Relaxed structures from a DFT study of Pt(CH3)(CO) adsorbed on Si-terminated PtSi(011) (axes b < a < c)

They can include metastable forms and reference structures, such as a clean host or a free molecule. Learned potentials proposed many of the starting structures, and made any amorphous part.

A slab (C2H3OPt49Si48), relaxed in rev-vdW-DF2 with the first 48 atoms held:
103
Lattice="13.2958 0 0 -5.9615 11.8844 0 0 0 25" pbc="T T F"
Si 6.135 1.099 6
Si 12.101 1.52 6
Si 1.321 4.07 6
Si 7.286 4.491 6
Si -3.494 7.041 6
Si 2.472 7.462 6
Si 4.988 10.012 6
Si -2.342 10.433 6
Pt 3.877 0.831 6.859
Pt 8.06 2.352 6.859
Pt -0.938 3.802 6.859
Pt 3.245 5.323 6.859
Pt 7.544 6.773 6.859
Pt -1.569 8.294 6.859
Pt 2.729 9.744 6.859
Pt 6.912 11.265 6.859
Pt 10.164 0.376 7.21
Pt 1.167 1.826 7.21
Pt 5.35 3.347 7.21
Pt 9.648 4.797 7.21
Pt 0.535 6.318 7.21
Pt 4.834 7.768 7.21
Pt -4.279 9.289 7.21
Pt 0.019 10.739 7.21
Si 7.906 0.108 8.069
Si 10.422 2.658 8.069
Si 3.091 3.079 8.069
Si 5.607 5.629 8.069
Si -1.723 6.051 8.069
Si 0.793 8.601 8.069
Si 6.758 9.022 8.069
Si -4.021 11.572 8.069
Si 4.608 0.151 9.099
Si 7.124 2.701 9.099
Si -0.206 3.122 9.099
Si 2.31 5.672 9.099
Si 8.275 6.093 9.099
Si -2.505 8.643 9.099
Si 3.461 9.065 9.099
Si 5.977 11.615 9.099
Pt 0.567 0.984 9.958
Pt 4.866 2.433 9.958
Pt 9.049 3.955 9.958
Pt 0.051 5.405 9.958
Pt 4.234 6.926 9.958
Pt 8.533 8.376 9.958
Pt -0.58 9.897 9.958
Pt 3.719 11.347 9.958
Pt 6.948 0.471 10.256
Pt 11.167 1.976 10.267
Pt 2.141 3.446 10.264
Pt 6.364 4.937 10.264
Pt -2.684 6.41 10.28
Pt 1.547 7.906 10.269
Pt 5.806 9.387 10.266
Pt -3.267 10.883 10.268
Si 2.843 1.302 11.123
Si 8.927 1.641 11.107
Si -1.932 4.273 11.101
Si 4.133 4.611 11.124
Si 6.508 7.243 11.119
Si -0.688 7.593 11.112
Si 1.697 10.215 11.118
Si 7.796 10.554 11.119
Si -0.422 1.223 12.28
Si 5.527 1.66 12.288
Si 8.044 4.215 12.299
Si 0.725 4.604 12.287
Si 3.238 7.163 12.288
Si 9.195 7.601 12.275
Si -1.571 10.16 12.288
Si 4.374 10.541 12.286
Pt 10.525 0.96 13.031
Pt 1.567 2.426 13.048
Pt 10.03 5.437 12.999
Pt 5.21 8.374 13.049
Pt -3.907 9.902 13.047
Pt 0.406 11.366 13.032
Pt 5.725 3.96 13.06
Pt 0.907 6.915 13.066
Pt 3.583 0.43 13.203
Pt 7.836 1.905 13.212
Pt -1.226 3.369 13.172
Pt 3.027 4.877 13.207
Pt 7.232 6.386 13.202
Pt -1.784 7.888 13.193
Pt 2.418 9.324 13.191
Pt 6.687 10.82 13.197
Si 9.769 3.073 14.115
Si -0.963 5.758 14.125
Si 1.296 0.178 14.164
Si 3.818 2.723 14.179
Si 4.961 6.12 14.176
Si 7.484 8.67 14.171
Si 0.151 9.126 14.182
Si 2.658 11.604 14.169
Pt 10.993 4.467 15.546
H -0.183 2.996 16.299
C -0.967 3.486 16.886
C 9.915 5.262 16.891
H 11.741 2.748 17.443
H -0.534 4.23 17.564
O 9.28 5.768 17.706

A slab (C2H3OPt49Si48), relaxed in rev-vdW-DF2 with the first 48 atoms held:
103
Lattice="13.2958 0 0 -5.9615 11.8844 0 0 0 25" pbc="T T F"
Si 6.135 1.099 6
Si 12.101 1.52 6
Si 1.321 4.07 6
Si 7.286 4.491 6
Si -3.494 7.041 6
Si 2.472 7.462 6
Si 4.988 10.012 6
Si -2.342 10.433 6
Pt 3.877 0.831 6.859
Pt 8.06 2.352 6.859
Pt -0.938 3.802 6.859
Pt 3.245 5.323 6.859
Pt 7.544 6.773 6.859
Pt -1.569 8.294 6.859
Pt 2.729 9.744 6.859
Pt 6.912 11.265 6.859
Pt 10.164 0.376 7.21
Pt 1.167 1.826 7.21
Pt 5.35 3.347 7.21
Pt 9.648 4.797 7.21
Pt 0.535 6.318 7.21
Pt 4.834 7.768 7.21
Pt -4.279 9.289 7.21
Pt 0.019 10.739 7.21
Si 7.906 0.108 8.069
Si 10.422 2.658 8.069
Si 3.091 3.079 8.069
Si 5.607 5.629 8.069
Si -1.723 6.051 8.069
Si 0.793 8.601 8.069
Si 6.758 9.022 8.069
Si -4.021 11.572 8.069
Si 4.608 0.151 9.099
Si 7.124 2.701 9.099
Si -0.206 3.122 9.099
Si 2.31 5.672 9.099
Si 8.275 6.093 9.099
Si -2.505 8.643 9.099
Si 3.461 9.065 9.099
Si 5.977 11.615 9.099
Pt 0.567 0.984 9.958
Pt 4.866 2.433 9.958
Pt 9.049 3.955 9.958
Pt 0.051 5.405 9.958
Pt 4.234 6.926 9.958
Pt 8.533 8.376 9.958
Pt -0.58 9.897 9.958
Pt 3.719 11.347 9.958
Pt 6.958 0.474 10.265
Pt 11.18 1.966 10.266
Pt 2.129 3.436 10.285
Pt 6.359 4.935 10.273
Pt -2.676 6.418 10.266
Pt 1.548 7.912 10.266
Pt 5.804 9.387 10.259
Pt -3.278 10.883 10.264
Si 2.878 1.297 11.09
Si 8.951 1.639 11.126
Si -1.976 4.274 11.115
Si 4.122 4.624 11.116
Si 6.514 7.246 11.118
Si -0.684 7.583 11.12
Si 1.699 10.214 11.123
Si 7.785 10.553 11.117
Si -0.434 1.244 12.298
Si 5.551 1.633 12.28
Si 8.05 4.194 12.286
Si 0.714 4.635 12.271
Si 3.248 7.193 12.289
Si 9.19 7.581 12.29
Si -1.565 10.135 12.281
Si 4.39 10.576 12.29
Pt 1.555 2.484 13.007
Pt 10.024 5.407 13.045
Pt 0.911 6.932 13.048
Pt 5.229 8.402 13.036
Pt 10.543 0.99 13.067
Pt 5.718 3.942 13.076
Pt -3.908 9.878 13.052
Pt 0.425 11.337 13.05
Pt 3.6 0.404 13.156
Pt 7.845 1.907 13.207
Pt -1.251 3.414 13.194
Pt 3.034 4.926 13.204
Pt 7.234 6.354 13.19
Pt -1.789 7.851 13.201
Pt 2.442 9.345 13.204
Pt 6.702 10.83 13.225
Si 1.316 0.104 14.127
Si 3.835 2.767 14.081
Si 9.774 3.157 14.174
Si -0.998 5.698 14.168
Si 4.972 6.16 14.186
Si 7.473 8.633 14.183
Si 0.155 9.092 14.165
Si 2.678 11.635 14.18
Pt 2.338 1.677 15.558
H -0.292 2.294 15.867
C 0.548 2.275 16.57
H 0.759 3.287 16.94
C 3.284 1.28 17.143
H 0.34 1.592 17.401
O 3.827 0.969 18.108

A slab (C2H3OPt49Si48), relaxed in rev-vdW-DF2 with the first 48 atoms held:
103
Lattice="13.2958 0 0 -5.9615 11.8844 0 0 0 25" pbc="T T F"
Si 6.135 1.099 6
Si 12.101 1.52 6
Si 1.321 4.07 6
Si 7.286 4.491 6
Si -3.494 7.041 6
Si 2.472 7.462 6
Si 4.988 10.012 6
Si -2.342 10.433 6
Pt 3.877 0.831 6.859
Pt 8.06 2.352 6.859
Pt -0.938 3.802 6.859
Pt 3.245 5.323 6.859
Pt 7.544 6.773 6.859
Pt -1.569 8.294 6.859
Pt 2.729 9.744 6.859
Pt 6.912 11.265 6.859
Pt 10.164 0.376 7.21
Pt 1.167 1.826 7.21
Pt 5.35 3.347 7.21
Pt 9.648 4.797 7.21
Pt 0.535 6.318 7.21
Pt 4.834 7.768 7.21
Pt -4.279 9.289 7.21
Pt 0.019 10.739 7.21
Si 7.906 0.108 8.069
Si 10.422 2.658 8.069
Si 3.091 3.079 8.069
Si 5.607 5.629 8.069
Si -1.723 6.051 8.069
Si 0.793 8.601 8.069
Si 6.758 9.022 8.069
Si -4.021 11.572 8.069
Si 4.608 0.151 9.099
Si 7.124 2.701 9.099
Si -0.206 3.122 9.099
Si 2.31 5.672 9.099
Si 8.275 6.093 9.099
Si -2.505 8.643 9.099
Si 3.461 9.065 9.099
Si 5.977 11.615 9.099
Pt 0.567 0.984 9.958
Pt 4.866 2.433 9.958
Pt 9.049 3.955 9.958
Pt 0.051 5.405 9.958
Pt 4.234 6.926 9.958
Pt 8.533 8.376 9.958
Pt -0.58 9.897 9.958
Pt 3.719 11.347 9.958
Pt 6.948 0.469 10.273
Pt 11.176 1.969 10.259
Pt 2.133 3.447 10.266
Pt 6.363 4.942 10.266
Pt -2.672 6.407 10.264
Pt 1.544 7.9 10.284
Pt 5.805 9.387 10.267
Pt -3.27 10.888 10.265
Si 2.839 1.307 11.126
Si 8.944 1.643 11.118
Si -1.966 4.262 11.117
Si 4.133 4.607 11.115
Si 6.511 7.245 11.12
Si -0.704 7.611 11.09
Si 1.711 10.214 11.116
Si 7.795 10.555 11.123
Si -0.422 1.239 12.29
Si 5.528 1.648 12.286
Si 8.044 4.186 12.29
Si 0.733 4.626 12.298
Si 3.249 7.174 12.271
Si 9.188 7.602 12.281
Si -1.603 10.151 12.28
Si 4.4 10.586 12.289
Pt 10.554 1.014 13.037
Pt 5.726 3.957 13.045
Pt 0.95 6.96 13.007
Pt 5.215 8.38 13.048
Pt 1.545 2.44 13.067
Pt 10.008 5.393 13.053
Pt -3.927 9.92 13.051
Pt 0.386 11.336 13.077
Pt 3.575 0.44 13.207
Pt 7.824 1.888 13.19
Pt -1.233 3.419 13.225
Pt 3.039 4.87 13.194
Pt 7.246 6.378 13.201
Pt -1.826 7.855 13.156
Pt 2.469 9.377 13.204
Pt 6.685 10.83 13.204
Si -1.07 5.681 14.128
Si 0.181 9.125 14.08
Si 1.291 0.183 14.18
Si 3.827 2.725 14.174
Si 9.754 3.123 14.183
Si 4.967 6.12 14.168
Si 7.484 8.672 14.166
Si 2.703 11.662 14.186
Pt -0.121 7.298 15.559
H 1.605 5.22 15.871
C 1.21 5.962 16.573
H 2.019 6.602 16.948
C -0.895 7.974 17.143
H 0.688 5.469 17.401
O -1.413 8.326 18.108

A slab (C2H3OPt49Si48), relaxed in rev-vdW-DF2 with the first 48 atoms held:
103
Lattice="13.2958 0 0 -5.9615 11.8844 0 0 0 25" pbc="T T F"
Si 6.135 1.099 6
Si 12.101 1.52 6
Si 1.321 4.07 6
Si 7.286 4.491 6
Si -3.494 7.041 6
Si 2.472 7.462 6
Si 4.988 10.012 6
Si -2.342 10.433 6
Pt 3.877 0.831 6.859
Pt 8.06 2.352 6.859
Pt -0.938 3.802 6.859
Pt 3.245 5.323 6.859
Pt 7.544 6.773 6.859
Pt -1.569 8.294 6.859
Pt 2.729 9.744 6.859
Pt 6.912 11.265 6.859
Pt 10.164 0.376 7.21
Pt 1.167 1.826 7.21
Pt 5.35 3.347 7.21
Pt 9.648 4.797 7.21
Pt 0.535 6.318 7.21
Pt 4.834 7.768 7.21
Pt -4.279 9.289 7.21
Pt 0.019 10.739 7.21
Si 7.906 0.108 8.069
Si 10.422 2.658 8.069
Si 3.091 3.079 8.069
Si 5.607 5.629 8.069
Si -1.723 6.051 8.069
Si 0.793 8.601 8.069
Si 6.758 9.022 8.069
Si -4.021 11.572 8.069
Si 4.608 0.151 9.099
Si 7.124 2.701 9.099
Si -0.206 3.122 9.099
Si 2.31 5.672 9.099
Si 8.275 6.093 9.099
Si -2.505 8.643 9.099
Si 3.461 9.065 9.099
Si 5.977 11.615 9.099
Pt 0.567 0.984 9.958
Pt 4.866 2.433 9.958
Pt 9.049 3.955 9.958
Pt 0.051 5.405 9.958
Pt 4.234 6.926 9.958
Pt 8.533 8.376 9.958
Pt -0.58 9.897 9.958
Pt 3.719 11.347 9.958
Pt 6.956 0.475 10.264
Pt 11.178 1.966 10.264
Pt 2.131 3.439 10.28
Pt 6.362 4.935 10.269
Pt -2.675 6.416 10.266
Pt 1.547 7.912 10.268
Pt 5.801 9.385 10.256
Pt -3.276 10.89 10.267
Si 2.882 1.302 11.101
Si 8.947 1.64 11.125
Si -1.973 4.272 11.119
Si 4.126 4.622 11.112
Si 6.511 7.244 11.118
Si -0.685 7.583 11.119
Si 1.697 10.216 11.122
Si 7.78 10.554 11.107
Si -0.438 1.244 12.299
Si 5.54 1.633 12.286
Si 8.052 4.192 12.288
Si 0.713 4.63 12.275
Si 3.243 7.189 12.288
Si 9.189 7.57 12.286
Si -1.569 10.136 12.28
Si 4.381 10.574 12.289
Pt 1.549 2.466 13.001
Pt 10.024 5.402 13.049
Pt 0.908 6.931 13.047
Pt 5.221 8.395 13.032
Pt -3.917 9.873 13.033
Pt 0.42 11.339 13.048
Pt 10.54 0.989 13.061
Pt 5.721 3.944 13.066
Pt 3.589 0.397 13.17
Pt 7.842 1.906 13.207
Pt -1.249 3.414 13.202
Pt 3.031 4.918 13.193
Pt 7.232 6.353 13.191
Pt -1.794 7.849 13.197
Pt 2.436 9.344 13.203
Pt 6.69 10.818 13.212
Si 1.289 0.103 14.113
Si 3.85 2.788 14.125
Si 9.776 3.149 14.176
Si -0.998 5.698 14.172
Si 4.965 6.155 14.183
Si 7.472 8.633 14.17
Si 0.149 9.091 14.164
Si 2.671 11.636 14.179
Pt 2.516 1.493 15.547
H 4.686 0.086 16.292
C 3.878 0.536 16.88
C 1.427 2.262 16.897
H -2.651 11.65 17.415
H 4.277 1.279 17.578
O 0.784 2.756 17.713

A slab (C2H3OPt49Si48), relaxed in rev-vdW-DF2 with the first 48 atoms held:
103
Lattice="13.2958 0 0 -5.9615 11.8844 0 0 0 25" pbc="T T F"
Si 6.135 1.099 6
Si 12.101 1.52 6
Si 1.321 4.07 6
Si 7.286 4.491 6
Si -3.494 7.041 6
Si 2.472 7.462 6
Si 4.988 10.012 6
Si -2.342 10.433 6
Pt 3.877 0.831 6.859
Pt 8.06 2.352 6.859
Pt -0.938 3.802 6.859
Pt 3.245 5.323 6.859
Pt 7.544 6.773 6.859
Pt -1.569 8.294 6.859
Pt 2.729 9.744 6.859
Pt 6.912 11.265 6.859
Pt 10.164 0.376 7.21
Pt 1.167 1.826 7.21
Pt 5.35 3.347 7.21
Pt 9.648 4.797 7.21
Pt 0.535 6.318 7.21
Pt 4.834 7.768 7.21
Pt -4.279 9.289 7.21
Pt 0.019 10.739 7.21
Si 7.906 0.108 8.069
Si 10.422 2.658 8.069
Si 3.091 3.079 8.069
Si 5.607 5.629 8.069
Si -1.723 6.051 8.069
Si 0.793 8.601 8.069
Si 6.758 9.022 8.069
Si -4.021 11.572 8.069
Si 4.608 0.151 9.099
Si 7.124 2.701 9.099
Si -0.206 3.122 9.099
Si 2.31 5.672 9.099
Si 8.275 6.093 9.099
Si -2.505 8.643 9.099
Si 3.461 9.065 9.099
Si 5.977 11.615 9.099
Pt 0.567 0.984 9.958
Pt 4.866 2.433 9.958
Pt 9.049 3.955 9.958
Pt 0.051 5.405 9.958
Pt 4.234 6.926 9.958
Pt 8.533 8.376 9.958
Pt -0.58 9.897 9.958
Pt 3.719 11.347 9.958
Pt 6.953 0.474 10.266
Pt 11.176 1.97 10.268
Pt 2.134 3.442 10.256
Pt 6.353 4.947 10.267
Pt -2.673 6.417 10.264
Pt 1.549 7.908 10.264
Pt 5.798 9.381 10.28
Pt -3.267 10.877 10.269
Si 2.844 1.302 11.118
Si 8.943 1.641 11.119
Si -1.971 4.273 11.122
Si 4.113 4.612 11.107
Si 6.549 7.244 11.101
Si -0.681 7.582 11.124
Si 1.694 10.214 11.119
Si 7.794 10.564 11.112
Si -0.424 1.246 12.288
Si 5.521 1.628 12.286
Si 8.06 4.194 12.28
Si 0.713 4.631 12.288
Si 3.23 7.186 12.299
Si 9.207 7.576 12.287
Si -1.577 10.134 12.288
Si 4.38 10.572 12.275
Pt 10.537 0.989 13.047
Pt 1.553 2.453 13.032
Pt 5.711 3.931 13.032
Pt 10.049 5.397 13.048
Pt 5.216 8.408 13
Pt 0.395 11.345 13.049
Pt 0.911 6.931 13.06
Pt -3.908 9.886 13.067
Pt 3.565 0.411 13.191
Pt 7.834 1.907 13.197
Pt -1.231 3.401 13.203
Pt 3.022 4.876 13.212
Pt 7.256 6.339 13.171
Pt -1.787 7.848 13.207
Pt 2.418 9.357 13.202
Pt 6.698 10.86 13.193
Si 4.955 6.044 14.113
Si 7.517 8.73 14.126
Si 1.298 0.213 14.183
Si 3.805 2.691 14.17
Si 9.777 3.149 14.164
Si -0.996 5.694 14.179
Si 0.147 9.091 14.176
Si 2.669 11.641 14.171
Pt 6.182 7.436 15.547
H 8.341 6.017 16.295
C 7.536 6.47 16.881
C 5.094 8.21 16.895
H 6.964 5.703 17.416
H 7.937 7.212 17.58
O 4.453 8.706 17.712

A slab (C2H3OPt49Si48), relaxed in rev-vdW-DF2 with the first 48 atoms held:
103
Lattice="13.2958 0 0 -5.9615 11.8844 0 0 0 25" pbc="T T F"
Si 6.135 1.099 6
Si 12.101 1.52 6
Si 1.321 4.07 6
Si 7.286 4.491 6
Si -3.494 7.041 6
Si 2.472 7.462 6
Si 4.988 10.012 6
Si -2.342 10.433 6
Pt 3.877 0.831 6.859
Pt 8.06 2.352 6.859
Pt -0.938 3.802 6.859
Pt 3.245 5.323 6.859
Pt 7.544 6.773 6.859
Pt -1.569 8.294 6.859
Pt 2.729 9.744 6.859
Pt 6.912 11.265 6.859
Pt 10.164 0.376 7.21
Pt 1.167 1.826 7.21
Pt 5.35 3.347 7.21
Pt 9.648 4.797 7.21
Pt 0.535 6.318 7.21
Pt 4.834 7.768 7.21
Pt -4.279 9.289 7.21
Pt 0.019 10.739 7.21
Si 7.906 0.108 8.069
Si 10.422 2.658 8.069
Si 3.091 3.079 8.069
Si 5.607 5.629 8.069
Si -1.723 6.051 8.069
Si 0.793 8.601 8.069
Si 6.758 9.022 8.069
Si -4.021 11.572 8.069
Si 4.608 0.151 9.099
Si 7.124 2.701 9.099
Si -0.206 3.122 9.099
Si 2.31 5.672 9.099
Si 8.275 6.093 9.099
Si -2.505 8.643 9.099
Si 3.461 9.065 9.099
Si 5.977 11.615 9.099
Pt 0.567 0.984 9.958
Pt 4.866 2.433 9.958
Pt 9.049 3.955 9.958
Pt 0.051 5.405 9.958
Pt 4.234 6.926 9.958
Pt 8.533 8.376 9.958
Pt -0.58 9.897 9.958
Pt 3.719 11.347 9.958
Pt 6.956 0.473 10.267
Pt 11.171 1.97 10.261
Pt 2.134 3.443 10.277
Pt 6.359 4.934 10.254
Pt -2.675 6.418 10.263
Pt 1.548 7.913 10.265
Pt 5.79 9.386 10.262
Pt -3.277 10.862 10.303
Si 2.874 1.3 11.092
Si 8.946 1.634 11.127
Si -1.971 4.275 11.12
Si 4.129 4.615 11.121
Si 6.505 7.243 11.081
Si -0.682 7.58 11.131
Si 1.703 10.211 11.121
Si 7.771 10.57 11.085
Si -0.462 1.244 12.268
Si 5.562 1.654 12.282
Si 8.071 4.184 12.278
Si 0.711 4.643 12.285
Si 3.254 7.167 12.297
Si 9.214 7.598 12.296
Si -1.573 10.132 12.281
Si 4.409 10.556 12.284
Pt 5.739 3.958 13.026
Pt 0.921 6.941 13.046
Pt 0.42 11.337 13.037
Pt 10.533 0.99 13.056
Pt 1.545 2.456 13.055
Pt 10.03 5.412 13.058
Pt 7.242 6.357 13.137
Pt 5.234 8.36 13.112
Pt -3.891 9.896 13.127
Pt 3.627 0.437 13.172
Pt 7.845 1.904 13.213
Pt -1.239 3.414 13.205
Pt 3.021 4.87 13.199
Pt -1.781 7.854 13.221
Pt 2.464 9.344 13.2
Pt 6.695 10.825 13.181
Si 1.344 0.277 13.979
Si 4.965 6.098 14.15
Si 3.846 2.733 14.179
Si 9.779 3.155 14.177
Si -0.989 5.702 14.18
Si 7.483 8.63 14.157
Si 0.174 9.098 14.168
Si 2.685 11.633 14.174
Pt -4.889 10.654 15.652
H 8.607 7.223 15.853
C 7.885 8.048 15.948
H 6.951 7.699 16.41
H 8.36 8.746 16.687
C -5.218 11.614 17.224
O 0.539 0.403 18.134

A slab (C2H3OPt49Si48), relaxed in rev-vdW-DF2 with the first 48 atoms held:
103
Lattice="13.2958 0 0 -5.9615 11.8844 0 0 0 25" pbc="T T F"
Si 6.135 1.099 6
Si 12.101 1.52 6
Si 1.321 4.07 6
Si 7.286 4.491 6
Si -3.494 7.041 6
Si 2.472 7.462 6
Si 4.988 10.012 6
Si -2.342 10.433 6
Pt 3.877 0.831 6.859
Pt 8.06 2.352 6.859
Pt -0.938 3.802 6.859
Pt 3.245 5.323 6.859
Pt 7.544 6.773 6.859
Pt -1.569 8.294 6.859
Pt 2.729 9.744 6.859
Pt 6.912 11.265 6.859
Pt 10.164 0.376 7.21
Pt 1.167 1.826 7.21
Pt 5.35 3.347 7.21
Pt 9.648 4.797 7.21
Pt 0.535 6.318 7.21
Pt 4.834 7.768 7.21
Pt -4.279 9.289 7.21
Pt 0.019 10.739 7.21
Si 7.906 0.108 8.069
Si 10.422 2.658 8.069
Si 3.091 3.079 8.069
Si 5.607 5.629 8.069
Si -1.723 6.051 8.069
Si 0.793 8.601 8.069
Si 6.758 9.022 8.069
Si -4.021 11.572 8.069
Si 4.608 0.151 9.099
Si 7.124 2.701 9.099
Si -0.206 3.122 9.099
Si 2.31 5.672 9.099
Si 8.275 6.093 9.099
Si -2.505 8.643 9.099
Si 3.461 9.065 9.099
Si 5.977 11.615 9.099
Pt 0.567 0.984 9.958
Pt 4.866 2.433 9.958
Pt 9.049 3.955 9.958
Pt 0.051 5.405 9.958
Pt 4.234 6.926 9.958
Pt 8.533 8.376 9.958
Pt -0.58 9.897 9.958
Pt 3.719 11.347 9.958
Pt 6.954 0.476 10.263
Pt 11.176 1.971 10.265
Pt 2.123 3.443 10.262
Pt 6.352 4.92 10.304
Pt -2.673 6.415 10.267
Pt 1.543 7.912 10.261
Pt 5.801 9.385 10.277
Pt -3.27 10.876 10.254
Si 2.838 1.301 11.082
Si 8.946 1.637 11.13
Si -1.964 4.269 11.121
Si 4.104 4.628 11.084
Si 6.541 7.242 11.093
Si -0.683 7.576 11.127
Si 1.696 10.217 11.12
Si 7.796 10.557 11.121
Si -0.413 1.224 12.296
Si 5.547 1.655 12.297
Si 8.055 4.189 12.281
Si 0.741 4.613 12.284
Si 3.205 7.186 12.268
Si 9.229 7.596 12.282
Si -1.558 10.126 12.278
Si 4.378 10.585 12.285
Pt 10.55 0.998 13.046
Pt 10.049 5.394 13.036
Pt -3.89 9.9 13.026
Pt 3.574 0.414 13.137
Pt 1.567 2.417 13.111
Pt 5.737 3.953 13.127
Pt 0.903 6.932 13.056
Pt 5.212 8.398 13.055
Pt 0.401 11.354 13.058
Pt 7.848 1.911 13.221
Pt -1.203 3.401 13.2
Pt 3.027 4.883 13.18
Pt 7.294 6.378 13.172
Pt -1.784 7.846 13.213
Pt 2.429 9.356 13.205
Pt 6.688 10.812 13.199
Si 5.011 6.218 13.979
Si 1.298 0.156 14.15
Si 3.816 2.687 14.158
Si 9.803 3.155 14.167
Si -0.982 5.691 14.174
Si 7.513 8.674 14.179
Si 0.15 9.097 14.177
Si 2.679 11.643 14.181
Pt 4.738 4.712 15.652
H 4.957 1.287 15.851
C 4.227 2.105 15.947
H 3.297 1.745 16.41
H 4.695 2.806 16.689
C 4.415 5.671 17.225
O 4.215 6.342 18.138
